Relaxed structures from a DFT study of gaseous YCl2(SMe); name: dichloro(methanethiolato)yttrium

They can include metastable forms and fragments. An ion may have rearranged or come apart. Learned potentials proposed many of the starting structures.

The neutral form of YCl2(SMe) (1 C, 2 Cl, 3 H, 1 S and 1 Y atoms, singlet), relaxed in ωB97X-D3(BJ):
8
pbc="F F F"
Y -0.613 0.92 -1.273
Cl -0.732 1.735 -3.565
Cl -2.191 1.7 0.44
C 0.664 -0.876 1.008
S 1.182 -0.734 -0.742
H 1.493 -0.585 1.651
H -0.197 -0.248 1.266
H 0.394 -1.911 1.215

The cation of YCl2(SMe) (1 C, 2 Cl, 3 H, 1 S and 1 Y atoms, charge +1, doublet), relaxed in ωB97X-D3(BJ):
8
pbc="F F F"
Y -0.833 -1.688 -1.211
Cl 0.096 -0.221 -2.826
Cl 0.736 -2.733 0.23
C 0.129 0.997 0.782
S -1.494 0.272 0.585
H 0.504 1.302 -0.199
H 0.799 0.227 1.179
H 0.063 1.844 1.46

The anion of YCl2(SMe) (1 C, 2 Cl, 3 H, 1 S and 1 Y atoms, charge -1, doublet), relaxed in ωB97X-D3(BJ):
8
pbc="F F F"
Y -0.844 0.448 -1.291
Cl -0.925 1.339 -3.634
Cl -1.917 1.908 0.454
C 0.68 -0.769 1.002
S 1.512 -0.249 -0.538
H 0.866 -0.053 1.803
H -0.413 -0.872 0.903
H 1.041 -1.754 1.301

The neutral form of YCl(SMe) (1 C, 1 Cl, 3 H, 1 S and 1 Y atoms, doublet), relaxed in ωB97X-D3(BJ):
7
pbc="F F F"
Y -1.545 1.182 -1.384
Cl -3.13 0.644 0.375
C 0.935 -0.434 0.326
S 0.839 0.471 -1.259
H -0.02 -0.456 0.854
H 1.247 -1.458 0.126
H 1.675 0.051 0.961

The cation of YCl(SMe) (1 C, 1 Cl, 3 H, 1 S and 1 Y atoms, charge +1, singlet), relaxed in ωB97X-D3(BJ):
7
pbc="F F F"
Y -1.709 1.244 -1.391
Cl -2.982 0.563 0.462
C 0.963 -0.442 0.318
S 0.555 0.508 -1.187
H 0.103 -0.517 0.978
H 1.289 -1.431 0.003
H 1.781 0.075 0.817

The anion of YCl(SMe) (1 C, 1 Cl, 3 H, 1 S and 1 Y atoms, charge -1, singlet), relaxed in ωB97X-D3(BJ):
7
pbc="F F F"
Y -1.909 0.565 -0.057
Cl -4.13 1.361 -0.863
C 1.269 -0.429 0.293
S 0.384 0.176 -1.186
H 0.634 -0.466 1.187
H 1.642 -1.438 0.112
H 2.11 0.23 0.514
